Relaxed crystal structures

BiCu3Se4 (I-42m), relaxed in HSE06:
{"group": "I-42m", "cell": {"a": 5.743, "c": 11.431}, "sites": [["Bi", "2a", 0, 0, 0], ["Cu", "2b", 0, 0, 0.5], ["Cu", "4d", 0, 0.5, 0.25], ["Se", "8i", 0.2311, 0.2311, 0.3647]]}

Cu3SbTe4 (I-42m), relaxed in HSE06:
{"group": "I-42m", "cell": {"a": 6.101, "c": 12.107}, "sites": [["Cu", "2a", 0, 0, 0], ["Cu", "4d", 0, 0.5, 0.25], ["Sb", "2b", 0, 0, 0.5], ["Te", "8i", 0.2376, 0.2376, 0.1337]]}

Cu2ZnSiTe2S2 (C2), relaxed in HSE06:
{"group": "C2", "cell": {"a": 8.127, "b": 11.04, "c": 5.743, "beta": 135.67}, "sites": [["Cu", "2a", 0, 0, 0], ["Si", "2a", 0, 0.4938, 0], ["Zn", "2b", 0, 0.2168, 0.5], ["Cu", "2b", 0, 0.7048, 0.5], ["S", "4c", 0.2736, 0.1026, 0.5479], ["Te", "4c", 0.2556, 0.3605, 0.016]]}
